Relaxed structures from a DFT study of a Si vacancy near the interface of HfO2 on Si(001)

They can include metastable forms and reference structures, such as a clean host or a free molecule. Learned potentials proposed many of the starting structures, and made any amorphous part.

A periodic cell (H4Hf39O90Si103, charge +1, net moment 1 μB), relaxed in r2SCAN:
236
Lattice="10.8885 0 0 0 10.8885 0 -0.3885 -0.5417 31.6355" pbc="T T T"
O 1.395 9.358 0.16
O 1.269 4.151 0.253
Si 7.685 8.366 0.384
Si 0.215 10.475 0.425
Si 5.4 10.698 0.444
Si 2.465 3.056 0.543
Si 7.513 3.167 0.724
Si 5.886 4.956 0.734
Si 0.045 5.17 0.667
Si 2.447 8.215 0.688
Si 1.301 1.303 1.694
Si 9.384 9.457 1.7
Si 6.608 1.325 1.837
Si 9.374 3.999 1.932
Si 4.042 4.082 1.935
Si 6.76 6.776 1.901
Si 3.988 9.479 1.894
Si 1.207 6.735 1.973
Si 8.085 -0.03 3.115
Si 2.623 0.004 3.189
Si 10.799 2.589 3.162
Si 5.355 8.11 3.238
Si 10.698 8.138 3.21
Si 5.304 2.645 3.292
Si 2.661 5.433 3.276
Si 8.129 5.456 3.294
Si 1.274 4.002 4.538
Si 1.232 9.506 4.534
Si 6.744 9.502 4.532
Si 3.966 1.298 4.631
Si 9.435 1.284 4.555
Si 6.72 4.053 4.59
Si 3.99 6.79 4.636
Si 9.46 6.781 4.66
Si 5.378 -0.058 5.93
Si 10.786 -0.05 5.941
Si 8.104 2.677 5.927
Si -0.045 5.383 5.936
Si 2.603 8.157 5.939
Si 8.07 8.152 5.944
Si 2.627 2.685 5.952
Si 5.361 5.412 5.966
Si 1.285 1.312 7.289
Si 6.729 1.317 7.296
Si 4 4.043 7.32
Si 9.488 4.027 7.298
Si 1.285 6.753 7.317
Si 6.722 6.798 7.31
Si 4.001 9.491 7.296
Si 9.432 9.481 7.317
Si 8.11 5.415 8.61
Si 2.659 -0.026 8.655
Si 8.077 -0.045 8.674
Si -0.009 2.683 8.668
Si 5.367 2.672 8.67
Si 2.655 5.404 8.692
Si -0.088 8.12 8.665
Si 5.345 8.142 8.681
Si 9.514 1.301 9.967
Si 6.761 4.064 9.969
Si 9.447 6.741 10.016
Si 1.31 9.483 9.997
Si 3.993 1.327 10.063
Si 1.364 4.008 10.095
Si 4.003 6.771 10.054
Si 6.669 9.53 10.063
Si 8.197 2.718 11.247
Si 8.019 8.09 11.331
Si -0.014 -0.032 11.357
Si -0.03 5.396 11.363
Si 5.379 5.373 11.363
Si 2.65 8.16 11.403
Si 5.328 0.03 11.486
Si 2.748 2.668 11.554
Si 6.803 1.516 12.649
Si 9.456 9.436 12.562
Si 9.497 4.041 12.698
Si 1.346 6.721 12.727
Si 6.669 6.734 12.739
Si 1.285 1.303 12.857
Si 4.224 4.03 12.938
Si 3.93 9.519 12.859
Si 8.134 0.014 13.793
Si 10.635 7.956 13.925
Si 7.889 5.153 13.994
Si 2.742 5.391 14.146
Si 5.25 8.047 14.13
Si -0.08 2.713 14.172
Si 6.234 3.263 14.233
Si 2.48 -0.123 14.321
Si 6.72 9.587 15.061
Si 9.231 1.38 15.345
Si 9.326 6.585 15.361
Si 0.959 9.314 15.374
Si 1.348 4.087 15.522
Si 3.891 6.782 15.689
Si 7.235 2.371 16.258
Si 3.354 0.741 16.405
Si 8.065 8.281 16.393
Si 10.268 10.564 16.59
Si 5.543 -0.092 16.657
Si 0.252 5.811 16.693
Si 1.859 7.604 16.683
Si 2.873 3.008 17.014
O 6.506 1.171 17.142
Si 5.157 5.253 17.145
H 7.502 3.486 17.212
O 9.092 9.453 17.204
O 6.97 7.557 17.311
O 4.128 3.985 17.558
O 2.654 0.062 17.78
O 5.236 9.762 17.921
O -0.216 0.217 18.107
H 1.988 8.054 18.094
O -0.128 5.362 18.206
O 2.27 2.692 18.519
O 5.679 5.766 18.622
Hf 5.934 7.941 18.985
Hf 9.096 10.217 19.302
O 7.636 8.918 19.419
Hf 3.715 10.073 19.372
Hf 1.068 1.325 19.465
O 3.848 7.942 19.524
O 7.974 0.891 19.848
O 10.586 2.75 19.776
O 4.224 1.135 19.938
O 8.499 6.109 19.931
Hf 10.056 4.797 19.953
O 5.877 3.048 20.097
Hf 3.826 3.257 20.195
O 9.965 8.726 20.372
O 1.986 10.382 20.36
O 2.411 4.691 20.541
Hf 6.768 4.946 20.488
O 8.45 3.707 20.608
O 5.355 9.842 20.584
O 10.408 0.336 20.712
Hf 6.14 0.976 20.773
O 6.384 7.152 20.806
O 2.025 2.075 21.118
O 4.751 5.142 21.101
Hf 3.276 6.721 21.131
Hf 8.225 7.831 21.216
Hf 9.187 1.969 21.359
O 0.229 5.287 21.563
O 1.427 7.687 21.605
Hf 0.56 9.525 21.551
O 7.565 9.879 21.884
O 7.285 1.907 22.219
O 3.963 2.959 22.26
Hf 1.605 3.901 22.307
O 4.173 7.977 22.302
O -0.257 2.827 22.546
O 6.866 4.939 22.524
O 9.08 6.42 22.49
O 5.099 0.498 22.618
Hf 3.069 1.009 22.753
Hf 5.639 9.2 22.755
O 1.203 -0.083 23.034
O 3 5.554 22.961
Hf 0.102 6.761 23.058
O 10.18 8.787 23.05
Hf 4.945 4.59 23.238
O 7.337 7.991 23.289
O 9.275 0.711 23.353
O 2.043 2.341 23.758
Hf 8.527 9.775 23.774
Hf 0.177 1.499 24.076
Hf 6.697 1.553 24.129
O 0.832 5.058 24.08
Hf 7.784 6.02 24.064
O 5.896 3.298 24.432
O 1.597 7.758 24.373
O 6.596 10.413 24.411
O 3.254 -0.255 24.455
O 5.674 6.052 24.514
O 4.938 8.62 24.774
O 9.908 6.655 24.895
Hf 2.589 6.04 24.994
O 3.62 4.294 25.101
O 8.515 4.432 25.238
Hf 1.657 9.554 25.345
O 0.2 2.858 25.534
O 5.056 1.366 25.602
O 0.678 0.377 25.73
O 7.95 1.545 25.736
O 8.786 9.62 25.747
Hf 10.488 4.813 25.809
O 7.617 7.048 25.879
Hf 4.738 10.301 25.906
Hf 5.645 7.299 26.131
Hf 4.365 3.049 26.413
O 3.633 6.869 26.528
O 1.381 5.686 26.579
Hf 9.374 7.776 26.62
O 0.312 8.718 26.762
O 3.034 9.51 26.817
Hf 7.784 3.305 26.881
O 5.938 4.225 26.903
O 6.198 9.233 27.059
O 2.489 2.715 27.339
Hf 7.98 -0.129 27.351
Hf 0.469 1.829 27.365
O 9.768 3.394 27.371
O 9.863 6 27.551
O 9.806 0.51 27.864
O 4.471 0.33 27.974
O 7.069 1.704 28.013
O 6.106 6.759 28.139
Hf 2.322 6.678 28.172
O 8.87 8.919 28.254
O 1.423 0.231 28.525
O 3.667 5.292 28.702
Hf -0.083 9.742 28.718
O 4.724 2.968 28.75
O 7.817 4.324 28.765
Hf 5.848 4.912 28.901
Hf 3.122 9.947 28.879
O 1.63 8.483 29.02
O 0.522 2.963 29.094
Hf 10.081 4.624 29.057
O 6.92 -0.423 29.212
Hf 2.497 3.615 29.173
O 1.188 5.363 29.206
Hf 6.36 8.492 29.224
Hf 5.614 1.188 29.301
O 4.364 8.443 29.252
O 7.513 7.347 30.484
O 10.247 10.255 30.547
O 4.433 -0.05 30.665
O 2.815 2.396 30.727
O 5.381 4.856 30.813
H 7.319 2.292 30.875
O 9.799 5.104 30.949
H 2.702 7.003 31.156
O 6.121 9.003 31.563

A periodic cell (H4Hf39O90Si103, charge +1, net moment 1 μB), relaxed in r2SCAN:
236
Lattice="10.8885 0 0 0 10.8885 0 -0.3885 -0.5417 31.6355" pbc="T T T"
O 1.354 9.328 0.166
O 1.226 4.124 0.258
Si 7.652 8.349 0.385
Si 0.187 10.459 0.427
Si 5.369 10.682 0.444
Si 2.433 3.041 0.539
Si 7.472 3.147 0.74
Si 5.853 4.941 0.735
Si 0.011 5.154 0.671
Si 2.412 8.193 0.697
Si 1.271 1.285 1.695
Si 9.35 9.44 1.696
Si 6.565 1.304 1.852
Si 9.337 3.985 1.938
Si 4.002 4.067 1.932
Si 6.725 6.76 1.904
Si 3.952 9.463 1.898
Si 1.172 6.713 1.983
Si 8.047 10.828 3.119
Si 2.583 -0.015 3.196
Si 10.763 2.567 3.163
Si 5.317 8.087 3.242
Si 10.657 8.118 3.212
Si 5.247 2.627 3.297
Si 2.623 5.405 3.284
Si 8.086 5.438 3.305
Si 1.234 3.976 4.547
Si 1.19 9.486 4.537
Si 6.708 9.473 4.542
Si 3.912 1.281 4.648
Si 9.398 1.256 4.554
Si 6.665 4.032 4.589
Si 3.954 6.763 4.638
Si 9.42 6.766 4.67
Si 5.339 -0.079 5.927
Si 8.045 2.641 5.908
Si 10.8 5.358 5.938
Si 2.563 8.131 5.931
Si 10.743 -0.076 5.955
Si 2.564 2.658 5.983
Si 5.314 5.386 5.983
Si 8.03 8.129 5.971
Si 1.215 1.284 7.332
Si 6.689 1.287 7.302
Si 3.953 4.013 7.341
Si 9.417 3.991 7.265
Si 1.25 6.73 7.313
Si 6.684 6.761 7.334
Si 3.966 9.462 7.279
Si 9.388 9.47 7.347
Si 2.638 -0.066 8.649
Si 8.067 5.346 8.621
Si 8.027 -0.053 8.716
Si 5.332 2.634 8.681
Si 10.74 2.651 8.678
Si 2.605 5.385 8.703
Si 5.31 8.133 8.681
Si 10.763 8.087 8.667
Si 1.232 3.992 10.039
Si 6.721 4.005 10.008
Si 9.409 6.685 9.998
Si 3.983 6.757 10.044
Si 1.28 9.457 9.984
Si 3.974 1.275 10.066
Si 9.38 1.323 10.076
Si 6.625 9.513 10.098
Si -0.052 -0.046 11.323
Si 7.978 8.009 11.301
Si 2.607 2.626 11.409
Si 5.348 5.335 11.353
Si -0.098 5.365 11.401
Si 2.627 8.129 11.39
Si 8.034 2.699 11.475
Si 5.298 0.007 11.568
Si 9.492 9.32 12.461
Si 4.034 3.956 12.697
Si 1.361 6.669 12.716
Si 1.262 1.277 12.81
Si 9.438 4.046 12.812
Si 6.654 6.673 12.756
Si 3.897 9.474 12.863
Si 6.693 1.424 12.968
Si 8.204 -0.165 13.724
Si -0.11 8.041 13.896
Si -0.055 2.684 14.15
Si 2.758 5.301 14.118
Si 5.242 7.993 14.096
Si 8.073 5.417 14.166
Si 2.507 -0.085 14.293
Si 6.745 9.479 15.028
Si 9.315 1.247 15.214
Si 7.114 2.074 15.45
Si 9.531 6.777 15.366
Si 1.055 9.341 15.397
Si 1.356 4.049 15.528
Si 3.954 6.693 15.646
Si 7.08 4.332 16.001
Si 3.36 0.722 16.382
Si 8.123 8.292 16.419
Si 5.523 -0.153 16.552
Si 1.974 7.582 16.644
Si 10.32 10.556 16.599
O 6.461 1.209 16.72
Si 0.342 5.825 16.695
Si 2.907 2.992 17.006
H 8.151 4.347 17.06
Si 5.205 5.231 17.126
O 9.1 9.502 17.22
O 7.052 7.518 17.33
O 4.159 3.977 17.508
O 2.662 0.055 17.765
O 5.303 9.801 17.913
O -0.193 0.243 18.109
H 2.124 8.028 18.051
O -0.067 5.416 18.211
O 2.309 2.696 18.518
O 5.668 5.783 18.611
Hf 5.964 7.944 18.972
Hf 9.11 10.244 19.304
O 7.655 8.936 19.419
Hf 3.746 10.095 19.358
Hf 1.089 1.344 19.463
O 3.882 7.968 19.52
O 7.978 0.915 19.831
O 10.613 2.775 19.769
O 4.251 1.153 19.924
Hf 10.082 4.822 19.937
O 8.522 6.128 19.927
O 5.897 3.068 20.091
Hf 3.847 3.272 20.196
O 2.014 10.395 20.35
O 9.985 8.748 20.369
O 2.43 4.706 20.536
Hf 6.789 4.963 20.481
O 8.473 3.728 20.596
O 5.372 9.865 20.592
O 10.424 0.36 20.71
Hf 6.157 0.992 20.777
O 6.405 7.164 20.791
O 2.046 2.089 21.118
O 4.771 5.158 21.1
Hf 3.3 6.738 21.125
Hf 8.245 7.849 21.211
Hf 9.205 1.995 21.352
Hf 0.584 9.542 21.542
O 0.244 5.304 21.555
O 1.449 7.704 21.601
O 7.587 9.899 21.882
O 7.307 1.926 22.217
O 3.984 2.973 22.256
Hf 1.62 3.919 22.3
O 4.199 7.985 22.3
O -0.242 2.843 22.541
O 6.885 4.955 22.518
O 9.097 6.438 22.487
O 5.117 0.519 22.624
Hf 3.085 1.026 22.757
Hf 5.657 9.219 22.753
O 1.219 -0.063 23.024
O 3.014 5.567 22.956
O 10.201 8.805 23.046
Hf 0.119 6.777 23.053
Hf 4.963 4.604 23.234
O 7.352 8.006 23.28
O 9.288 0.728 23.358
O 2.058 2.36 23.757
Hf 8.546 9.79 23.773
Hf 0.191 1.513 24.072
Hf 6.712 1.564 24.126
O 0.843 5.071 24.076
Hf 7.801 6.035 24.06
O 5.911 3.309 24.426
O 1.611 7.769 24.371
O 6.612 10.423 24.408
O 3.263 -0.243 24.454
O 5.691 6.064 24.51
O 4.95 8.633 24.772
O 9.92 6.667 24.891
Hf 2.599 6.048 24.993
O 3.635 4.306 25.099
O 8.524 4.445 25.239
Hf 1.664 9.563 25.345
O 0.209 2.87 25.532
O 5.066 1.376 25.602
O 0.686 0.388 25.724
O 7.956 1.553 25.741
O 8.794 9.629 25.748
Hf 10.498 4.825 25.807
O 7.628 7.063 25.874
Hf 4.744 10.311 25.906
Hf 5.656 7.308 26.127
Hf 4.37 3.056 26.413
O 3.644 6.879 26.525
O 1.392 5.697 26.579
Hf 9.384 7.785 26.619
O 0.32 8.73 26.759
O 3.039 9.519 26.814
Hf 7.792 3.31 26.881
O 5.944 4.226 26.907
O 6.201 9.237 27.061
O 2.496 2.721 27.336
Hf 7.986 -0.127 27.355
Hf 0.473 1.837 27.361
O 9.775 3.404 27.369
O 9.871 6.008 27.55
O 9.811 0.518 27.864
O 4.478 0.332 27.974
O 7.076 1.706 28.02
O 6.113 6.76 28.133
Hf 2.339 6.689 28.175
O 8.88 8.926 28.253
O 1.427 0.239 28.524
O 3.678 5.293 28.694
Hf -0.079 9.749 28.72
O 4.728 2.967 28.754
O 7.823 4.327 28.765
Hf 5.857 4.913 28.905
Hf 3.123 9.957 28.88
O 1.629 8.492 29.022
O 0.529 2.972 29.089
Hf 10.092 4.632 29.055
O 6.919 -0.428 29.217
Hf 2.506 3.619 29.171
O 1.2 5.371 29.208
O 4.345 8.426 29.233
Hf 6.343 8.49 29.223
Hf 5.622 1.188 29.305
O 7.483 7.333 30.484
O 10.239 10.256 30.547
O 4.415 -0.064 30.657
O 2.795 2.395 30.727
O 5.367 4.842 30.814
H 7.277 2.266 30.889
O 9.784 5.1 30.947
H 2.672 6.982 31.167
O 6.089 8.988 31.563

A periodic cell (H4Hf39O90Si103, charge +1, net moment 1 μB), relaxed in r2SCAN:
236
Lattice="10.8885 0 0 0 10.8885 0 -0.3885 -0.5417 31.6355" pbc="T T T"
O 1.39 9.351 0.167
O 1.26 4.145 0.262
Si 7.679 8.365 0.388
Si 0.211 10.469 0.429
Si 5.396 10.696 0.447
Si 2.458 3.053 0.55
Si 7.505 3.162 0.736
Si 5.882 4.953 0.735
Si 0.034 5.165 0.67
Si 2.442 8.209 0.698
Si 1.295 1.297 1.704
Si 9.378 9.453 1.708
Si 6.599 1.318 1.848
Si 9.366 3.995 1.943
Si 4.037 4.078 1.943
Si 6.755 6.772 1.908
Si 3.984 9.476 1.902
Si 1.199 6.728 1.979
Si 8.077 -0.036 3.126
Si 2.616 -0.003 3.202
Si 10.792 2.584 3.174
Si 5.348 8.104 3.248
Si 10.691 8.131 3.22
Si 5.293 2.635 3.303
Si 2.652 5.426 3.286
Si 8.12 5.45 3.309
Si 1.227 9.496 4.547
Si 6.737 9.495 4.546
Si 9.429 1.276 4.568
Si 1.267 3.996 4.553
Si 6.713 4.037 4.602
Si 3.983 6.781 4.647
Si 3.954 1.29 4.651
Si 9.456 6.775 4.676
Si 5.372 -0.065 5.949
Si 8.103 2.669 5.948
Si 10.778 -0.061 5.955
Si 2.609 2.676 5.974
Si -0.049 5.377 5.958
Si 5.345 5.388 5.974
Si 2.598 8.147 5.957
Si 8.062 8.146 5.96
Si 1.261 1.303 7.314
Si 6.725 1.311 7.316
Si 3.983 4.03 7.347
Si 9.488 4.021 7.326
Si 1.286 6.741 7.345
Si 6.716 6.767 7.304
Si 3.995 9.479 7.317
Si 9.428 9.473 7.337
Si 8.103 5.409 8.631
Si 2.648 -0.027 8.669
Si 8.074 -0.05 8.697
Si -0.021 2.675 8.717
Si 5.363 2.666 8.693
Si 2.642 5.386 8.739
Si -0.094 8.107 8.688
Si 5.336 8.089 8.675
Si 9.476 1.313 10.024
Si 6.746 4.073 9.995
Si 9.448 6.722 10.046
Si 1.302 9.48 10.008
Si 6.68 9.459 10.03
Si 3.993 1.315 10.08
Si 4.012 6.741 10.093
Si 1.365 3.986 10.165
Si 8.116 2.724 11.322
Si 5.305 -0.086 11.418
Si -0.009 -0.016 11.37
Si -0.082 5.35 11.423
Si 5.409 5.374 11.437
Si 2.636 8.138 11.402
Si 8.04 8.087 11.363
Si 2.814 2.672 11.626
Si 6.704 1.385 12.566
Si 9.456 9.474 12.583
Si 1.324 6.71 12.717
Si 9.419 4.016 12.804
Si 6.704 6.751 12.802
Si 1.315 1.3 12.861
Si 3.927 9.48 12.854
Si 4.326 4.047 13.077
Si 8.107 0.06 13.807
Si 10.678 8.002 13.923
Si -0.043 2.706 14.177
Si 7.92 5.246 14.165
Si 2.744 5.427 14.156
Si 5.26 8.065 14.163
Si 2.523 -0.122 14.312
Si 6.076 3.943 15.103
Si 6.725 9.628 15.081
Si 9.408 1.265 15.347
Si 9.408 6.663 15.379
Si 1.069 9.265 15.387
Si 1.348 4.106 15.512
Si 3.903 6.796 15.723
Si 3.398 0.757 16.377
O 8.443 2.052 16.436
Si 8.117 8.326 16.366
Si 6.803 2.168 16.617
Si 10.408 10.473 16.603
Si 5.625 0.041 16.652
Si 0.289 5.826 16.712
Si 1.914 7.583 16.726
Si 2.831 3.001 17.006
Si 5.111 5.175 17.015
O 7.012 7.564 17.239
O 9.142 9.453 17.212
O 4.041 4.005 17.601
O 2.724 0.019 17.721
H 6.634 2.903 17.896
O 5.349 9.891 17.969
O -0.166 0.179 18.122
H 1.977 8.082 18.124
O -0.105 5.364 18.214
O 5.789 5.677 18.441
O 2.225 2.655 18.499
Hf 5.952 7.911 18.882
Hf 9.087 10.223 19.29
O 7.612 8.927 19.394
Hf 3.738 10.085 19.352
Hf 1.049 1.322 19.482
O 3.894 7.946 19.47
O 7.942 0.894 19.809
O 10.578 2.75 19.786
O 4.225 1.153 19.909
O 8.521 6.112 19.917
Hf 10.068 4.8 19.953
O 5.859 3.041 20.141
Hf 3.804 3.266 20.17
O 1.976 10.372 20.315
Hf 6.763 4.941 20.42
O 9.937 8.735 20.381
O 2.382 4.691 20.523
O 8.443 3.711 20.578
O 10.382 0.338 20.711
O 6.375 7.111 20.683
O 5.294 9.88 20.673
Hf 6.131 0.981 20.789
O 4.734 5.151 21.018
O 2.023 2.071 21.121
Hf 3.285 6.729 21.098
Hf 8.188 7.822 21.179
Hf 9.184 1.982 21.349
Hf 0.56 9.533 21.537
O 0.222 5.296 21.572
O 1.434 7.701 21.588
O 7.545 9.903 21.876
O 7.302 1.919 22.213
O 3.923 3.004 22.248
Hf 1.611 3.912 22.306
O 4.216 7.934 22.284
O -0.265 2.83 22.542
O 6.852 4.987 22.471
O 9.078 6.454 22.48
O 5.108 0.574 22.656
Hf 3.068 1.04 22.763
Hf 5.618 9.232 22.762
O 3.003 5.567 22.936
O 1.21 -0.063 23.006
Hf 0.103 6.776 23.05
O 10.2 8.809 23.064
Hf 4.951 4.609 23.2
O 7.3 7.991 23.236
O 9.269 0.708 23.358
O 2.035 2.354 23.769
Hf 8.522 9.774 23.756
Hf 7.777 6.028 24.041
Hf 0.169 1.497 24.069
Hf 6.687 1.561 24.112
O 0.836 5.065 24.074
O 3.255 -0.256 24.445
O 5.903 3.314 24.378
O 1.604 7.762 24.365
O 6.588 10.413 24.415
O 5.671 6.052 24.506
O 4.918 8.624 24.777
O 9.908 6.658 24.884
Hf 2.591 6.039 24.98
O 3.62 4.296 25.087
O 8.504 4.442 25.227
Hf 1.658 9.553 25.343
O 0.184 2.858 25.528
O 5.044 1.387 25.597
O 0.681 0.379 25.721
O 7.933 1.548 25.737
O 8.785 9.628 25.734
Hf 10.481 4.818 25.798
O 7.612 7.075 25.844
Hf 4.738 10.313 25.905
Hf 5.639 7.302 26.121
Hf 4.341 3.056 26.416
O 3.629 6.866 26.524
O 1.376 5.688 26.567
Hf 9.37 7.783 26.605
O 0.311 8.719 26.757
O 3.033 9.514 26.814
Hf 7.775 3.307 26.872
O 5.926 4.22 26.895
O 6.195 9.239 27.052
Hf 7.974 -0.124 27.34
O 2.475 2.721 27.341
Hf 0.459 1.831 27.359
O 9.758 3.399 27.364
O 9.852 6.005 27.54
O 9.801 0.509 27.859
O 4.467 0.335 27.97
O 7.069 1.71 28.018
O 6.107 6.759 28.129
Hf 2.31 6.675 28.16
O 8.864 8.919 28.244
O 1.418 0.231 28.521
O 3.656 5.292 28.7
Hf -0.087 9.742 28.714
O 4.715 2.969 28.751
O 7.807 4.329 28.759
Hf 5.838 4.911 28.896
Hf 3.12 9.947 28.874
Hf 10.066 4.627 29.05
O 1.629 8.482 29.014
O 0.508 2.964 29.091
O 6.916 -0.422 29.206
Hf 2.482 3.617 29.178
O 1.176 5.364 29.199
Hf 6.366 8.492 29.218
Hf 5.612 1.189 29.299
O 4.371 8.452 29.25
O 7.511 7.348 30.487
O 10.247 10.246 30.548
O 4.432 -0.046 30.668
O 2.804 2.397 30.731
O 5.381 4.852 30.813
H 7.314 2.283 30.888
O 9.792 5.094 30.948
H 2.698 6.997 31.166
O 6.118 9.003 31.567

A periodic cell (H4Hf39O90Si103), relaxed in r2SCAN:
236
Lattice="10.8885 0 0 0 10.8885 0 -0.3885 -0.5417 31.6355" pbc="T T T"
O 1.345 9.333 0.162
O 1.218 4.132 0.254
Si 7.642 8.355 0.388
Si 0.18 10.466 0.425
Si 5.357 10.687 0.444
Si 2.425 3.049 0.544
Si 7.46 3.152 0.745
Si 5.843 4.948 0.737
Si 0.003 5.161 0.67
Si 2.402 8.2 0.704
Si 1.262 1.292 1.699
Si 9.34 9.448 1.699
Si 6.553 1.308 1.855
Si 9.328 3.993 1.94
Si 3.992 4.076 1.938
Si 6.715 6.767 1.908
Si 3.942 9.472 1.904
Si 1.161 6.719 1.989
Si 8.037 -0.053 3.127
Si 2.573 -0.007 3.205
Si 10.753 2.576 3.169
Si 5.307 8.095 3.249
Si 10.647 8.125 3.221
Si 5.237 2.633 3.304
Si 2.612 5.413 3.293
Si 8.076 5.444 3.311
Si 1.18 9.493 4.548
Si 9.388 1.265 4.563
Si 1.223 3.983 4.559
Si 6.655 4.038 4.6
Si 3.943 6.771 4.649
Si 6.697 9.48 4.552
Si 3.901 1.289 4.66
Si 9.409 6.773 4.68
Si 5.328 -0.073 5.942
Si 8.037 2.65 5.922
Si 2.554 8.14 5.946
Si 10.734 -0.066 5.967
Si 2.554 2.667 5.998
Si 5.303 5.392 5.995
Si 10.787 5.364 5.954
Si 8.018 8.134 5.983
Si 1.206 1.292 7.349
Si 6.679 1.295 7.317
Si 9.408 3.995 7.288
Si 1.242 6.736 7.326
Si 6.674 6.766 7.35
Si 3.959 9.466 7.301
Si 3.943 4.021 7.36
Si 9.378 9.476 7.357
Si 8.05 5.348 8.642
Si 2.635 -0.051 8.669
Si 8.017 -0.047 8.729
Si 5.324 2.641 8.702
Si 10.737 2.66 8.704
Si 2.593 5.395 8.723
Si 5.299 8.13 8.707
Si 10.754 8.095 8.678
Si 6.691 4.027 10.041
Si 9.396 6.695 10.009
Si 1.269 9.471 9.994
Si 3.954 1.302 10.097
Si 9.364 1.331 10.097
Si 1.236 3.992 10.071
Si 3.981 6.749 10.078
Si 6.614 9.523 10.116
Si -0.058 -0.036 11.339
Si 7.966 8.015 11.314
Si 5.271 5.282 11.416
Si -0.105 5.375 11.407
Si 2.615 8.138 11.395
Si 2.657 2.701 11.467
Si 8.009 2.705 11.491
Si 5.297 0.031 11.583
Si 9.508 9.302 12.472
Si 1.393 6.641 12.722
Si 6.63 6.658 12.742
Si 1.276 1.305 12.797
Si 9.432 4.048 12.817
Si 4.239 3.745 12.883
Si 3.896 9.481 12.866
Si 6.692 1.426 13.001
Si 8.224 -0.164 13.713
Si -0.083 8.014 13.883
Si 2.82 5.243 14.045
Si 5.242 7.992 14.096
Si -0.051 2.686 14.152
Si 8.057 5.418 14.162
Si 2.501 -0.072 14.292
Si 6.745 9.49 15.018
Si 9.316 1.254 15.222
Si 7.106 2.06 15.446
Si 9.53 6.775 15.35
Si 1.055 9.339 15.384
Si 1.379 4.072 15.498
Si 3.938 6.67 15.62
Si 7.061 4.32 15.989
Si 3.354 0.732 16.383
Si 8.126 8.297 16.397
Si 5.522 -0.146 16.549
Si 1.977 7.582 16.628
Si 10.319 10.555 16.581
O 6.46 1.209 16.744
Si 0.346 5.83 16.675
Si 2.904 3.005 16.992
H 8.122 4.343 17.061
Si 5.197 5.227 17.116
O 9.1 9.502 17.218
O 7.071 7.518 17.326
O 4.151 3.981 17.559
O 2.658 0.078 17.786
O 5.3 9.802 17.918
H 2.129 8.03 18.037
O -0.188 0.233 18.103
O -0.061 5.416 18.198
O 2.296 2.706 18.509
O 5.677 5.786 18.602
Hf 5.968 7.938 18.941
Hf 9.108 10.244 19.286
Hf 1.095 1.334 19.435
O 7.644 8.946 19.419
Hf 3.751 10.099 19.357
O 3.888 7.977 19.52
O 7.978 0.916 19.828
O 10.612 2.771 19.756
O 4.245 1.168 19.929
Hf 10.088 4.821 19.914
O 8.529 6.135 19.924
O 5.894 3.076 20.086
Hf 3.839 3.287 20.151
O 9.978 8.752 20.364
O 2.027 10.405 20.371
O 2.428 4.718 20.522
Hf 6.788 4.972 20.459
O 8.471 3.731 20.573
O 5.357 9.891 20.618
O 10.426 0.36 20.7
Hf 6.157 1.015 20.771
O 6.404 7.167 20.772
O 2.036 2.098 21.101
O 4.769 5.169 21.084
Hf 3.303 6.747 21.112
Hf 8.238 7.851 21.198
Hf 9.213 2.003 21.329
O 0.241 5.304 21.544
Hf 0.577 9.548 21.536
O 1.447 7.709 21.592
O 7.582 9.906 21.885
O 7.319 1.94 22.21
O 3.967 2.992 22.232
Hf 1.626 3.921 22.282
O 4.206 7.983 22.299
O -0.241 2.846 22.533
O 6.881 4.963 22.504
O 9.096 6.445 22.483
O 5.127 0.559 22.631
Hf 3.086 1.036 22.718
Hf 5.654 9.231 22.746
O 3.013 5.572 22.947
O 1.215 -0.069 23.031
Hf 0.119 6.777 23.039
O 10.201 8.807 23.045
Hf 4.958 4.609 23.213
O 7.343 8.006 23.27
O 9.291 0.727 23.357
O 2.062 2.355 23.74
Hf 8.544 9.792 23.764
Hf 7.797 6.038 24.049
Hf 0.194 1.517 24.06
Hf 6.704 1.568 24.109
O 0.843 5.074 24.067
O 3.276 -0.246 24.428
O 5.9 3.309 24.407
O 1.611 7.771 24.361
O 6.606 10.426 24.405
O 5.688 6.06 24.506
O 4.95 8.63 24.77
O 9.921 6.668 24.884
Hf 2.598 6.052 24.982
O 3.628 4.307 25.09
O 8.52 4.447 25.233
Hf 1.667 9.576 25.317
O 0.212 2.875 25.523
O 5.064 1.381 25.603
O 0.693 0.398 25.72
O 7.946 1.554 25.735
O 8.786 9.632 25.742
Hf 10.497 4.829 25.798
O 7.629 7.066 25.866
Hf 4.744 10.313 25.894
Hf 5.656 7.307 26.12
Hf 4.364 3.06 26.403
O 3.643 6.881 26.519
O 1.391 5.701 26.572
Hf 9.388 7.79 26.607
O 0.318 8.741 26.74
O 3.034 9.531 26.798
Hf 7.791 3.308 26.873
O 5.942 4.222 26.902
O 6.199 9.238 27.058
Hf 7.982 -0.128 27.35
O 2.495 2.722 27.333
Hf 0.472 1.84 27.351
O 9.774 3.406 27.36
O 9.871 6.013 27.543
O 9.809 0.521 27.853
O 4.48 0.331 27.971
O 7.079 1.706 28.022
O 6.111 6.758 28.13
Hf 2.342 6.69 28.167
O 8.883 8.928 28.245
O 1.426 0.243 28.52
O 3.677 5.291 28.687
Hf -0.081 9.752 28.712
O 4.728 2.966 28.755
O 7.823 4.328 28.759
Hf 5.856 4.91 28.902
Hf 3.119 9.96 28.866
Hf 10.091 4.635 29.049
O 1.624 8.494 29.007
O 0.526 2.975 29.082
O 6.917 -0.432 29.214
Hf 2.502 3.62 29.169
O 1.2 5.373 29.2
O 4.333 8.421 29.22
Hf 6.332 8.489 29.221
Hf 5.622 1.187 29.304
O 7.475 7.34 30.484
O 10.238 10.259 30.539
O 4.408 -0.066 30.649
O 2.787 2.403 30.729
O 5.367 4.847 30.811
H 7.26 2.271 30.891
O 9.784 5.105 30.939
H 2.663 6.989 31.173
O 6.075 8.99 31.558
